Relaxed structures: amorphous SiO2/HfO2 with an oxide layer of 50% Li and 50% Pr

Each slab has the added oxide between SiO2 below and HfO2 above. Learned potentials melted, quenched and relaxed it. DFT then relaxed only its middle, for up to 12 steps.

A slab (Hf24Li4O104Pr4Si24), relaxed in r2SCAN:
160
Lattice="10.5 0 0 0 10.5 0 0 0 28" pbc="T T F"
O 6.747 2.186 5.141
O 5.884 4.93 5.055
O 7.482 9.965 5.207
O 4.007 6.961 5.34
O 6.456 7.503 5.353
O 4.28 2.982 5.504
O 2.08 8.963 5.547
O 2.395 1.121 5.623
Si 5.82 3.424 5.711
O 1.711 3.65 5.707
O 1.597 6.34 5.677
Si 5.43 6.338 5.783
Si 7.099 0.85 6.008
Si 2.645 7.499 6.029
Si 7.484 8.54 6.019
Si 2.865 2.581 6.144
O 9.919 5.189 6.127
O 8.898 7.745 6.066
Si 1.023 4.974 6.318
Si 1.762 10.338 6.378
O 0.201 0.15 6.707
O 5.765 0.5 6.907
O 8.332 1.097 7.028
Si 9.241 6.435 6.956
O 6.34 3.605 7.252
O 5.428 6.012 7.398
O 7.943 5.783 7.647
O 2.886 7.628 7.634
O 7.07 8.876 7.567
O 3.097 2.569 7.743
Si 9.657 0.679 7.838
O 2.472 10.2 7.822
O 1.308 4.886 7.92
Si 6.574 5.019 8.035
O 10.321 6.966 8.077
Si 6.027 9.979 8.158
O 10.076 2.051 8.632
Si 3.154 8.936 8.556
O 4.735 9.194 8.686
Si 0.461 5.766 8.971
O 9.425 10.157 9.01
Si 3.017 2.535 9.357
O 6.475 0.277 9.527
O 9.908 4.606 9.55
O 6.628 4.801 9.592
Si 0.012 3.07 9.726
O 3.3 1.047 9.898
O 1.587 3.043 9.916
O 2.755 8.937 10.121
O 4.017 3.473 10.224
O 1.307 6.277 10.213
Li 8.847 10.001 10.685
Si 3.172 10.302 10.917
Si 6.108 0.562 11.087
O 6.004 2.216 11.312
O 9.899 2.796 11.255
Pr 7.769 4.293 11.362
O 4.705 10.279 11.572
Si 4.745 3.25 11.667
Si 1.699 6.007 11.746
O 3.286 6.111 11.863
O 1.957 10.473 11.915
O 5.463 4.726 12.009
O 7.282 0.073 12.053
O 1.178 4.557 12.326
O 9.006 5.828 12.447
Si 0.255 3.237 12.622
O 0.955 7.075 12.686
Si 4.604 5.921 12.79
O 4.013 2.84 13.002
O 1.419 2.234 13.07
O 5.465 7.219 13.102
Si 1.251 0.594 13.229
Li 5.514 9.078 13.177
O 10.182 0.395 13.312
Si 9.976 6.785 13.333
O 9.633 3.32 13.754
Li 2.524 3.684 13.784
O 9.392 8.185 13.797
Pr 8.175 1.101 14.06
O 7.033 3.359 14.112
O 4.189 5.434 14.277
O 2.18 0.125 14.435
O 10.169 5.937 14.744
Hf 8.382 4.658 14.816
O 7.469 6.433 14.817
O 4.924 8.943 15.073
O 7.784 9.631 15.167
Hf 5.456 6.93 15.347
Pr 4.851 3.192 15.398
Hf 8.614 7.892 15.638
O 5.207 0.883 15.655
O 2.366 3.885 15.743
Hf 3.427 10.108 15.831
Pr 1.648 6.255 16.251
O 5.817 5.077 16.409
O 7.796 1.22 16.577
O 3.882 7.009 16.575
O 8.58 4.436 16.691
O 2.108 8.802 16.696
Hf 6.463 10.099 16.663
O 6.772 7.982 16.772
O 2.833 1.33 16.899
O 10.093 7.636 17.012
Hf 1.48 2.967 17.295
O 0.667 4.801 17.705
O 4.626 9.88 17.772
O 10.126 2.554 17.967
O 5.06 2.871 18.024
O 10.068 10.284 18.152
Hf 8.657 1.156 18.331
Hf 0.772 8.783 18.266
Hf 6.015 4.787 18.357
Hf 3.81 7.9 18.371
Hf 9.315 4.474 18.488
Hf 3.947 1.323 18.578
Li 7.217 7.941 18.601
O 2.074 6.98 18.682
O 7.334 10.071 18.676
O 7.721 5.967 18.813
O 4.906 6.335 18.844
O 2.517 2.793 18.932
O 7.744 3.087 18.92
O 2.408 9.858 18.98
O 0.775 1.179 20.504
O 6.026 1.177 20.506
O 0.771 4.667 20.515
O 6.022 4.666 20.508
O 0.773 8.165 20.504
O 6.024 8.167 20.502
O 3.299 1.169 20.695
O 8.55 1.173 20.703
O 3.296 4.665 20.708
O 8.547 4.67 20.711
O 3.295 8.163 20.693
O 8.547 8.171 20.699
Hf 2.18 2.917 20.994
Hf 7.431 2.92 20.996
Hf 2.179 6.414 20.993
Hf 7.432 6.419 20.991
Hf 2.184 9.917 20.981
Hf 7.434 9.921 20.989
Hf 4.766 1.166 22.086
Hf 10.019 1.17 22.089
Hf 4.767 4.664 22.091
Hf 10.015 4.669 22.098
Hf 4.764 8.164 22.081
Hf 10.016 8.17 22.086
O 0.807 9.921 22.448
O 0.807 2.916 22.468
O 3.616 2.912 22.52
O 6.055 2.918 22.465
O 8.868 2.919 22.525
O 0.806 6.421 22.465
O 3.617 6.419 22.517
O 6.055 6.418 22.458
O 8.866 6.425 22.519
O 3.617 9.914 22.506
O 6.055 9.918 22.453
O 8.868 9.92 22.517

A slab (Hf24Li4O104Pr4Si24), relaxed in r2SCAN:
160
Lattice="10.5 0 0 0 10.5 0 0 0 28" pbc="T T F"
O 0.84 8.941 5.025
O 9.098 7.178 5.268
O 5.346 7.885 5.344
O 3.725 9.862 5.288
O 8.989 4.465 5.53
O 6.382 10.398 5.479
O 1.665 0.791 5.592
O 8.192 1.866 5.685
O 4.191 5.452 5.721
O 6.791 5.821 5.745
Si 2.143 9.735 5.729
O 2.261 3.598 5.756
Si 9.937 8.491 5.804
Si 5.168 9.394 5.912
O 8.937 9.77 5.894
Si 8.383 5.905 6.014
Si 5.375 6.476 6.143
Si 7.77 0.373 6.193
Si 1.586 2.216 6.354
Si 9.028 3.075 6.382
Si 2.922 4.879 6.548
O 0.037 2.566 6.56
O 1.899 6.135 6.787
O 2.336 8.826 7.09
O 10.449 7.977 7.259
O 5.347 9.317 7.541
O 8.534 5.994 7.639
Si 1.474 7.513 7.567
O 2.355 1.893 7.741
O 5.153 6.781 7.74
O 7.542 0.557 7.788
O 8.458 3.424 7.88
O 3.437 4.273 7.979
Si 8.52 4.809 8.75
Si 5.214 8.133 8.655
Si 2.932 2.97 8.794
O 8.163 8.463 8.997
O 1.762 7.309 9.137
Si 8.086 10.158 9.118
O 10.056 4.881 9.26
O 9.668 0.054 9.38
O 3.932 8.731 9.472
O 4.143 2.386 9.7
O 1.75 3.522 9.788
O 7.6 5.575 9.857
O 6.034 7.67 9.947
Si 7.59 7.283 10.02
O 1.726 9.779 10.135
Si 2.512 8.322 10.201
Li 5.1 10.308 10.168
O 7.081 10.493 10.313
Si 0.41 4.171 10.398
Si 0.196 10.088 10.564
O 9.915 3.058 11.017
O 10.235 8.678 11.176
Si 4.502 2.236 11.309
O 8.095 7.402 11.535
O 0.704 5.274 11.578
O 2.728 7.606 11.604
O 0.155 0.695 11.737
O 4.673 0.704 11.709
O 5.875 3.027 11.745
O 3.194 2.926 12.039
Si 10.076 2.083 12.313
Si 9.213 8.273 12.359
Pr 6.883 0.333 12.704
O 5.878 5.88 12.658
Hf 7.073 4.27 12.829
Pr 3.119 5.627 12.861
Si 10.412 5.626 13.013
O 5.732 8.728 12.964
O 8.65 2.046 13.071
O 8.992 4.867 13.151
O 8.642 9.476 13.182
O 0.776 2.681 13.263
O 10.001 7.184 13.281
Si 2.407 2.43 13.429
Si 5.743 7.244 13.613
O 2.672 0.945 13.894
O 1.099 5.376 14.045
O 4.201 7.111 14.19
Pr 3.918 9.577 14.319
O 3.014 3.557 14.424
O 6.598 3.83 14.585
O 5.655 0.685 14.832
O 6.809 7.147 14.812
Li 8.945 1.945 14.998
Li 8.698 6.514 15.045
Li 4.293 2.249 15.205
Pr 1.242 4.051 16.115
O 10.345 1.926 16.256
O 10.307 6.078 16.342
O 5.107 9.067 16.382
O 2.437 9.244 16.406
O 2.504 1.887 16.523
O 7.726 2.082 16.453
O 2.472 6.067 16.518
O 10.395 9.231 16.514
Hf 6.638 3.961 16.613
O 7.8 5.696 16.577
O 7.596 9.231 16.634
Hf 6.368 0.39 16.731
Hf 1.068 0.423 16.889
O 5.154 2.634 16.934
Hf 6.402 7.398 16.859
Hf 1.051 7.551 16.928
O 5.283 5.447 16.951
Hf 9.077 2.198 18.025
O 10.181 3.947 18.037
Hf 3.788 9.183 18.021
Hf 3.651 2.081 18.102
Hf 9.148 5.705 18.065
Hf 3.675 5.854 18.061
Hf 9.006 9.243 18.089
O 4.912 0.392 18.154
O 4.92 7.512 18.318
O 10.214 0.483 18.386
O 2.799 3.976 18.414
O 10.214 7.498 18.436
O 7.673 0.486 18.52
O 7.625 3.885 18.479
O 7.673 7.449 18.501
O 2.379 0.37 18.553
O 2.383 7.556 18.551
O 3.584 2.207 20.201
O 8.832 2.218 20.193
O 3.586 5.712 20.2
O 8.836 5.704 20.192
O 3.582 9.209 20.2
O 8.83 9.206 20.192
O 1.058 2.211 20.387
O 6.306 2.211 20.387
O 1.061 5.712 20.392
O 6.309 5.71 20.385
O 1.056 9.211 20.387
O 6.305 9.211 20.388
Hf 2.175 0.46 20.683
Hf 7.422 0.461 20.675
Hf 2.178 3.96 20.683
Hf 7.429 3.96 20.678
Hf 2.177 7.462 20.685
Hf 7.425 7.46 20.675
Hf 4.843 2.208 21.783
Hf 10.091 2.21 21.776
Hf 4.846 5.708 21.781
Hf 10.09 5.708 21.779
Hf 4.84 9.209 21.784
Hf 10.089 9.209 21.776
O 8.799 0.461 22.141
O 8.8 7.457 22.145
O 0.739 0.46 22.205
O 3.549 0.459 22.155
O 5.992 0.46 22.207
O 0.743 3.958 22.207
O 3.554 3.962 22.153
O 5.996 3.959 22.205
O 8.802 3.962 22.154
O 0.741 7.461 22.208
O 3.552 7.462 22.156
O 5.994 7.459 22.204

A slab (Hf24Li4O104Pr4Si24), relaxed in r2SCAN:
160
Lattice="10.5 0 0 0 10.5 0 0 0 28" pbc="T T F"
O 9.739 0.756 5.143
O 1.187 9.284 5.273
O 9.006 8.667 5.471
O 8.738 3.546 5.57
O 8.251 6.157 5.554
Si 10.173 9.781 5.729
O 2.245 6.961 5.93
O 3.973 8.956 5.872
O 6.047 0.08 5.988
Si 9.345 2.083 6.053
O 5.645 2.652 6.079
O 3.972 4.904 6.079
O 6.487 8.022 6.141
Si 2.411 8.58 6.144
Si 8.047 7.609 6.268
Si 8.325 4.835 6.491
Si 5.438 9.182 6.547
O 3.032 2.526 6.597
O 0.265 2.458 6.719
Si 4.377 3.445 6.711
Si 6.451 1.424 6.791
O 8.058 1.578 6.914
Si 2.793 5.747 6.858
O 1.712 4.614 7.33
O 6.914 4.845 7.338
O 10.213 9.863 7.35
Si 1.647 2.975 7.352
O 9.506 5.06 7.604
O 2.159 9.079 7.68
O 8.411 7.379 7.877
O 3.34 6.514 8.17
O 5.422 9.258 8.19
O 5.941 1.275 8.324
O 4.755 3.789 8.271
O 0.404 7.352 8.273
Si 0.667 8.96 8.294
Si 9.608 6.411 8.502
Si 6.05 4.673 8.719
O 1.731 2.239 8.781
Si 5.623 10.458 9.286
O 5.508 6.025 9.394
O 9.618 2.124 9.459
Si 3.911 6.245 9.622
Li 7.894 2.016 9.654
O 0.557 9.53 9.783
Si 0.56 2.405 9.946
O 7.038 4.012 9.858
O 9.484 6.001 10.075
O 3.143 5.032 10.349
O 6.743 0.423 10.4
O 4.501 9.948 10.359
O 3.743 7.533 10.582
O 0.709 3.894 10.683
O 1.02 1.313 11.154
Si 0.066 5.319 11.191
Si 0.503 10.24 11.23
O 6.336 8.072 11.343
Si 4.847 8.583 11.274
O 5.056 3.906 11.412
Si 6.643 3.92 11.483
O 1.098 6.532 11.457
O 9.459 10.29 11.726
Si 3.637 4.533 11.829
Si 6.397 1.035 11.904
O 7.21 2.442 11.854
O 4.837 1.257 12.258
O 1.465 9.437 12.251
O 2.948 3.18 12.434
Li 3.215 10.47 12.351
O 9.782 5.01 12.544
Pr 8.102 7.003 12.481
O 7.026 4.992 12.584
Hf 2.426 7.53 12.576
O 4.063 8.793 12.668
O 3.555 5.785 12.835
O 7.083 0.038 12.942
Si 8.692 10.45 13.17
Si 3.963 2.169 13.376
Pr 0.677 2.87 13.435
O 8.919 8.985 13.827
O 2.861 1.118 13.899
O 9.169 1.238 13.976
O 4.97 3.006 14.245
O 2.007 7.529 14.478
O 7.562 6.798 14.689
O 1.821 4.169 14.82
Pr 6.332 4.666 15.125
O 0.625 1.653 15.374
Pr 1.766 10.045 15.505
Hf 2.241 5.875 15.652
Hf 8.367 8.338 15.712
O 7.805 2.978 16.141
Hf 9.228 1.525 16.184
O 7.964 10.344 16.184
O 4.067 5.018 16.333
O 10.223 8.295 16.313
Li 1.691 2.848 16.406
O 0.512 5.667 16.547
O 3.57 9.464 16.627
O 7.004 5.187 17.326
O 0.143 0.068 17.368
O 7.191 8.182 17.354
O 0.006 3.002 17.471
O 2.712 6.86 17.554
O 5.983 1.504 18.022
Hf 7.129 10.373 18.112
O 8.539 1.479 18.244
O 2.304 1.706 18.197
Hf 7.178 3.129 18.173
Hf 0.033 4.935 18.241
Hf 3.886 5.271 18.296
Hf 3.736 8.493 18.274
Hf 10.476 8.541 18.296
O 9.384 6.741 18.502
Hf 7.226 6.648 18.6
O 5.133 6.817 18.638
Hf 0.532 1.515 18.707
Li 4.107 1.727 18.788
O 5.371 4.03 18.946
O 1.945 4.587 18.907
O 1.855 9.165 18.928
O 5.422 9.518 18.942
O 8.765 4.213 19.015
O 8.872 9.453 18.988
O 0.162 8.028 20.549
O 3.681 8.03 20.546
O 0.147 2.777 20.551
O 3.671 2.778 20.553
O 7.159 2.775 20.556
O 7.171 8.027 20.551
O 0.162 0.056 20.742
O 3.667 0.057 20.74
O 7.165 0.057 20.749
O 0.164 5.303 20.749
O 3.669 5.305 20.75
O 7.165 5.306 20.755
Hf 1.914 4.197 21.033
Hf 5.417 4.192 21.042
Hf 8.911 4.191 21.04
Hf 1.916 9.447 21.026
Hf 5.418 9.442 21.03
Hf 8.913 9.442 21.032
Hf 0.158 1.529 22.134
Hf 3.663 1.528 22.134
Hf 7.161 1.529 22.142
Hf 0.168 6.781 22.135
Hf 3.672 6.783 22.134
Hf 7.17 6.782 22.141
O 1.906 2.827 22.501
O 5.411 2.825 22.519
O 8.905 2.826 22.517
O 1.922 8.081 22.498
O 5.422 8.079 22.509
O 8.918 8.078 22.512
O 1.912 0.388 22.552
O 5.409 0.382 22.557
O 8.914 0.383 22.559
O 1.918 5.641 22.558
O 5.417 5.637 22.566
O 8.92 5.635 22.563

A slab (Hf24Li4O104Pr4Si24), relaxed in r2SCAN:
160
Lattice="10.5 0 0 0 10.5 0 0 0 28" pbc="T T F"
O 8.508 2.124 5.124
O 8 7.351 5.135
O 0.157 7.94 5.092
O 2.84 7.321 5.174
O 0.565 1.267 5.279
O 5.411 6.386 5.339
O 2.162 9.77 5.288
O 5.884 2.443 5.364
O 3.276 1.653 5.495
O 7.429 4.682 5.492
O 9.048 9.944 5.49
Si 1.643 8.293 5.671
Si 9.2 8.319 5.741
Si 9.534 1 5.757
Si 7.337 3.072 5.798
Si 6.974 6.236 5.811
Si 1.981 0.748 5.904
Si 3.934 6.487 6.033
Si 4.66 1.943 6.313
O 3.195 5.057 6.258
O 4.979 0.571 7.129
O 9.196 7.953 7.344
O 1.437 8.235 7.268
O 9.583 1.3 7.36
O 7.467 2.858 7.406
O 4.41 3.12 7.403
O 7.012 6.582 7.412
O 1.915 0.639 7.549
Si 3.121 4.091 7.546
O 4.149 7.168 7.475
O 1.792 3.168 7.678
O 7.395 0.229 7.976
Si 8.22 1.629 8.164
Si 5.835 0.018 8.382
Si 8.152 7.243 8.372
Si 1.863 1.843 8.641
O 5.578 8.957 8.632
O 3.132 4.995 8.891
O 9.167 6.044 8.905
Si 4.452 7.838 8.885
Si 1.553 8.331 8.875
O 1.122 6.868 9.441
O 3.086 8.583 9.357
O 3.152 2.029 9.611
O 0.597 9.417 9.59
O 5.569 0.826 9.737
O 0.659 1.524 9.665
O 8.336 2.051 9.69
O 7.555 7.698 9.819
O 4.87 6.65 9.918
Si 10.31 6.209 10.036
Si 3.84 5.427 10.287
Si 0.589 0.194 10.618
O 4.457 4.036 10.841
O 10.457 4.762 10.771
Si 3.493 2.717 11.063
Si 8.506 1.513 11.191
Si 7.999 6.944 11.227
O 9.65 7.197 11.225
O 9.576 0.312 11.276
Si 5.567 0.665 11.341
O 7.937 5.29 11.397
O 2.857 6.01 11.425
O 1.67 0.077 11.767
O 7.119 0.966 11.824
Si 9.272 4.444 11.844
O 4.457 1.699 11.915
O 2.163 3.032 11.863
O 8.955 2.84 12.019
O 5.214 9.759 11.973
O 7.247 7.565 12.469
Li 0.069 8.35 12.729
Li 6.982 9.456 12.701
Si 2.847 6.71 12.901
O 1.824 7.929 12.963
Pr 3.226 9.805 13.246
O 4.284 7.391 13.279
O 9.717 4.739 13.367
Pr 1.172 3.321 13.789
O 5.76 4.98 13.961
O 2.52 5.5 13.982
Hf 6.189 7.148 14.228
O 9.975 9.331 14.187
O 6.722 9.069 14.549
O 3.264 3.068 14.662
Pr 7.801 3.998 14.665
O 7.377 1.757 15.001
Hf 4.17 4.824 15.023
O 2.016 0.583 15.131
Li 8.581 8.279 15.127
O 4.783 0.66 15.229
O 10.228 1.938 15.335
O 7.651 6.457 15.33
Hf 0.064 10.344 15.623
Hf 6.694 0.172 15.763
O 4.677 6.694 15.809
Hf 3.402 1.66 16.066
O 8.624 9.727 16.538
O 4.763 3.752 16.669
O 1.151 8.985 16.719
O 8.715 4.06 16.773
O 1.466 3.538 16.907
O 5.205 9.208 16.999
Hf 10.117 2.739 17.168
Hf 4.609 7.43 17.63
O 6.779 0.756 17.855
O 3.593 1.07 18.04
O 2.86 6.389 17.975
O 10.033 0.986 18.078
O 0.268 6.337 18.206
O 5.968 6.14 18.25
Hf 1.371 8.032 18.325
Pr 8.439 5.607 18.401
Hf 5.161 4.329 18.53
Hf 1.605 4.787 18.499
Hf 8.533 10.124 18.499
Hf 5.109 10.38 18.586
O 10.362 3.774 19.024
O 3.4 8.763 18.969
O 6.871 3.664 19.067
O 3.284 3.768 19.113
O 10.163 8.865 19.073
O 6.853 8.98 19.107
Li 1.84 0.97 19.179
O 1.566 4.95 20.692
O 5.063 4.956 20.69
O 8.565 4.95 20.687
O 1.567 10.198 20.691
O 5.064 10.205 20.688
O 8.561 10.201 20.688
O 1.564 2.421 20.884
O 5.064 2.428 20.882
O 8.565 2.424 20.884
O 1.564 7.671 20.885
O 5.064 7.678 20.888
O 8.564 7.673 20.879
Hf 3.313 3.541 21.173
Hf 6.815 3.542 21.171
Hf 10.315 3.538 21.173
Hf 3.313 8.79 21.175
Hf 6.815 8.792 21.171
Hf 10.315 8.787 21.17
Hf 1.563 0.951 22.275
Hf 5.064 0.955 22.272
Hf 8.563 0.952 22.273
Hf 1.563 6.201 22.277
Hf 5.063 6.205 22.276
Hf 8.563 6.204 22.271
O 3.315 4.909 22.648
O 6.814 4.91 22.644
O 10.314 4.908 22.645
O 3.315 10.159 22.648
O 6.814 10.16 22.646
O 10.312 10.157 22.642
O 3.313 2.101 22.699
O 6.813 2.102 22.697
O 10.314 2.099 22.703
O 10.311 7.35 22.7
O 3.312 7.351 22.703
O 6.817 7.352 22.698

A slab (Hf24Li4O104Pr4Si24), relaxed in r2SCAN:
160
Lattice="10.5 0 0 0 10.5 0 0 0 29" pbc="T T F"
O 2.934 7.616 5.336
O 2.021 5.082 5.489
O 2.283 10.496 5.704
O 10.009 3.853 5.855
O 4.697 5.555 5.894
Si 3.159 6.142 6.02
O 1.854 2.555 6.109
O 7.084 4.106 6.11
Si 2.674 8.983 6.218
Si 1.091 3.98 6.288
O 6.705 0.15 6.468
Si 2.622 1.268 6.688
O 4.266 1.364 6.675
Si 8.585 3.684 6.701
O 9.384 10.019 6.664
Si 6.032 5.204 6.784
O 4.204 9.258 6.795
O 8.49 2.088 7.045
O 6.965 6.523 7.037
O 1.292 8.655 7.049
Si 5.177 0.056 7.074
Si 8.154 0.487 7.196
O 9.471 7.399 7.268
Si 10.236 8.835 7.46
O 2.877 6.383 7.607
O 1.141 4.42 7.854
O 8.774 4.814 7.881
Si 8.352 6.4 7.9
O 2.164 1.002 8.247
O 5.543 4.683 8.258
O 5.476 10.496 8.637
Si 2.068 5.465 8.67
O 8.065 0.122 8.774
O 10.206 9.215 9.041
O 8.145 6.963 9.387
O 3.182 4.625 9.494
O 0.074 1.198 9.621
Si 9.434 0.021 9.668
Si 4.797 4.587 9.679
O 1.185 6.33 9.737
Si 1.818 0.698 9.905
O 3.155 10.07 9.989
Si 4.786 10.08 10.023
O 5.246 3.186 10.313
Li 0.544 8.202 10.331
O 5.186 8.562 10.412
O 5.197 5.895 10.534
Si 8.279 6.472 10.943
O 8.072 4.922 11.009
O 5.384 0.629 11.075
O 2.316 1.762 11.063
O 1.063 9.956 11.105
O 9.046 10.331 11.23
Si 0.696 5.921 11.31
Si 5.532 7.264 11.303
O 9.84 6.906 11.4
Pr 9.056 2.994 11.499
Si 5.507 2.172 11.561
O 0.444 4.411 11.59
O 7.097 7.298 11.732
Li 2.675 9.334 11.754
O 1.831 6.735 12.199
Si 10.413 10.434 12.194
O 6.894 2.447 12.277
Si 2.89 1.59 12.622
O 4.476 7.329 12.567
O 0.028 1.449 12.676
O 4.329 2.387 12.653
O 3.092 0.061 13.064
Si 3.146 6.526 13.21
O 3.39 5.004 13.547
O 10.427 9.459 13.47
O 9.007 3.308 13.808
Li 3.917 9.079 13.826
O 2.131 2.372 13.853
O 8.098 10.073 14.42
Hf 0.134 2.585 14.499
O 2.894 7.496 14.484
Pr 6.721 3.351 14.64
O 6.92 5.515 14.613
O 5.478 9.508 14.598
Si 9.646 9.896 14.882
Li 4.121 0.611 14.959
O 0.977 4.346 15.109
Hf 3.036 3.798 15.269
O 10.158 0.858 15.405
Si 6.782 9.987 15.393
Pr 0.751 6.687 15.456
Pr 5.662 7.019 15.454
O 4.511 2.45 15.625
O 9.835 8.579 15.797
O 4.229 5.17 16.036
O 6.722 0.952 16.122
O 7.085 8.775 16.449
O 3.918 0.055 16.741
O 7.601 3.408 16.828
O 2.405 3.653 17.279
O 9.864 6.41 17.331
O 2.035 6.917 17.311
Hf 4.973 1.556 17.516
O 9.97 3.132 17.524
Hf 8.366 1.606 17.685
O 4.637 7.082 17.659
Hf 8.706 8.266 17.682
Hf 3.24 8.868 17.727
O 9.214 10.294 17.674
O 1.559 9.82 17.832
Hf 8.545 4.832 17.942
O 7.356 6.548 17.865
Hf 3.817 5.178 18.021
O 5.011 3.593 18.322
O 6.672 1.171 18.648
O 4.968 9.362 18.756
Hf 0.97 3.373 18.859
Hf 0.87 6.741 19.033
O 10.241 8.349 19.082
Hf 5.964 7.53 19.171
Hf 0.261 10.399 19.203
O 2.227 5.036 19.329
O 1.561 1.571 19.415
O 10.076 5.006 19.449
O 7.516 8.826 19.375
O 4.307 1.406 19.527
O 9.317 1.544 19.502
O 2.676 8.017 19.499
O 7.531 4.249 19.576
O 4.744 5.582 20.077
Hf 5.673 0.003 20.318
Hf 5.674 3.53 20.302
O 7.152 6.72 20.731
O 5.147 8.259 20.939
O 1.62 10.068 20.938
O 6.513 1.94 21.108
O 1.255 3.424 21.063
O 1.474 6.683 21.077
O 9.63 10.043 21.061
Hf 2.831 1.431 21.2
Hf 8.47 5.111 21.317
O 9.516 6.902 21.315
Hf 8.437 1.289 21.352
O 3.879 3.25 21.352
Hf 2.774 5.044 21.377
Hf 3.062 8.468 21.386
O 9.125 3.207 21.556
O 4.058 10.392 21.624
Hf 8.133 8.411 21.722
O 7.13 10.205 21.72
O 6.561 4.624 22.097
Hf 5.687 6.488 22.176
O 3.692 6.635 22.438
Hf 0.438 10.141 22.65
Hf 0.262 3.256 22.757
Hf 0.377 6.794 22.776
O 1.65 1.473 22.862
O 9.646 1.291 23.044
O 1.731 8.52 23.016
O 1.643 4.899 23.085
O 9.666 5.082 23.097
O 6.963 7.615 23.127
O 9.704 8.552 23.201

A slab (Hf24Li4O104Pr4Si24), relaxed in r2SCAN:
160
Lattice="10.5 0 0 0 10.5 0 0 0 29" pbc="T T F"
O 0.076 7.246 5.39
O 2.615 6.814 5.566
O 7.717 6.801 5.919
O 3.907 4.44 5.97
O 1.752 9.341 6.031
O 5.443 2.107 6.056
O 6.523 4.466 6.107
Si 1.427 7.761 6.141
O 3.986 0.092 6.216
O 5.176 6.732 6.208
Si 9.23 7.217 6.319
Si 3.738 6.014 6.398
O 6.92 10.473 6.402
Si 5.208 3.607 6.533
O 9.103 8.836 6.505
Si 5.449 0.635 6.736
Si 6.545 5.991 6.675
Si 2.524 10.424 6.963
O 1.488 1.186 7.189
Si 8.323 10.082 7.172
O 9.348 0.839 7.374
O 10.342 3.313 7.403
O 9.539 5.99 7.363
O 1.266 7.563 7.758
Si 0.108 1.765 7.884
O 3.376 6.123 7.983
O 5.057 3.62 8.15
Si 10.142 4.735 8.184
O 6.45 5.825 8.326
O 5.37 0.556 8.355
O 2.964 9.984 8.482
O 7.96 9.428 8.599
O 1.083 5.178 8.794
Si 2.001 6.512 8.754
Si 5.653 4.68 9.213
Si 4.172 0.146 9.361
O 9.151 4.599 9.441
O 0.188 1.735 9.514
Si 6.949 9.691 9.923
O 6.767 3.735 9.983
O 3.537 1.386 10.132
O 2.485 7.232 10.085
O 5.247 9.645 10.197
O 4.546 5.093 10.319
Si 8.036 4.53 10.625
O 0.199 9.774 10.602
O 7.396 0.557 10.661
Li 9.845 8.264 10.733
O 7.456 8.439 10.788
Si 0.203 0.791 10.877
O 7.208 5.911 10.949
Si 3.037 1.903 11.577
O 2.828 3.541 11.633
Si 2.51 7.414 11.696
O 1.476 1.443 11.79
Si 3.941 4.748 11.774
O 8.779 4.08 11.946
Si 7.385 7.224 11.85
O 9.506 1.291 11.951
O 0.907 7.238 11.955
Si 7.922 0.842 12.189
O 3.19 6.055 12.339
O 8.944 7.114 12.293
O 3.27 8.669 12.293
O 4.157 1.48 12.632
O 7.094 2.078 12.836
O 4.984 4.318 12.937
Pr 0.119 3.45 12.959
O 6.26 7.441 12.968
Si 10.322 7.074 13.128
O 7.593 10.101 13.163
Pr 5.133 9.502 13.341
Hf 5.587 2.625 13.882
Li 5.387 6.005 13.852
O 0.105 5.8 14.101
O 10.284 8.329 14.111
Li 8.844 9.477 14.516
O 9.996 2.633 14.836
O 4.833 1.095 14.955
O 6.371 3.266 15.603
O 5.64 5.823 15.649
O 8.387 6.193 15.741
O 2.367 0.278 15.943
Hf 10.325 7.268 15.865
O 4.735 9.309 15.901
Si 3.97 0.27 16.012
Li 0.752 1.576 16.006
Si 6.931 6.367 16.414
O 1.517 8.092 16.381
O 9.138 8.755 16.381
O 3.409 3.524 16.495
Pr 8.993 3.855 16.477
Hf 5.212 4.106 17.058
O 0.613 3.215 17.263
O 6.668 7.704 17.292
O 0.257 5.841 17.467
O 0.144 0.296 17.563
O 4.202 0.527 17.622
Hf 1.855 9.533 17.639
O 7.026 5.242 17.685
Hf 2.1 4.438 17.754
O 3.883 5.599 17.823
O 7.19 10.427 17.928
Hf 5.457 9.261 18.012
Hf 9.123 9.545 18.185
O 8.482 2.612 18.4
O 3.488 8.517 18.424
O 5.502 2.705 18.628
O 0.49 8.555 18.822
Pr 0.218 1.946 19.187
O 2.476 3.112 19.195
O 8.686 7.851 19.199
Hf 7.156 1.471 19.27
Hf -0.001 6.688 19.337
Hf 3.786 1.585 19.378
Hf 7.148 6.533 19.351
Hf 3.889 6.783 19.4
O 2.16 0.368 19.596
O 5.647 7.968 19.557
O 1.926 5.811 19.663
O 5.41 0.272 19.845
O 8.907 0.346 19.853
O 8.947 5.437 19.859
O 5.446 5.474 19.915
O 0.218 1.46 21.494
O 3.709 1.46 21.494
O 7.215 1.455 21.492
O 0.221 6.707 21.475
O 3.704 6.708 21.477
O 7.215 6.702 21.473
O 0.216 4.178 21.687
O 3.716 4.179 21.687
O 7.216 4.173 21.678
O 0.219 9.432 21.677
O 3.715 9.432 21.677
O 7.216 9.428 21.671
Hf 5.467 0.046 21.969
Hf 8.968 0.045 21.97
Hf 1.966 0.051 21.975
Hf 1.966 5.295 21.966
Hf 5.467 5.29 21.961
Hf 8.966 5.289 21.961
Hf 0.216 2.708 23.081
Hf 3.716 2.709 23.081
Hf 7.216 2.706 23.078
Hf 0.218 7.955 23.062
Hf 3.715 7.957 23.062
Hf 7.217 7.954 23.057
O 5.467 1.41 23.447
O 8.966 1.408 23.45
O 1.965 6.663 23.44
O 5.465 6.661 23.427
O 8.968 6.658 23.429
O 1.965 1.413 23.457
O 1.966 3.858 23.5
O 5.47 3.855 23.5
O 8.963 3.853 23.499
O 1.967 9.105 23.494
O 5.468 9.101 23.489
O 8.965 9.098 23.487
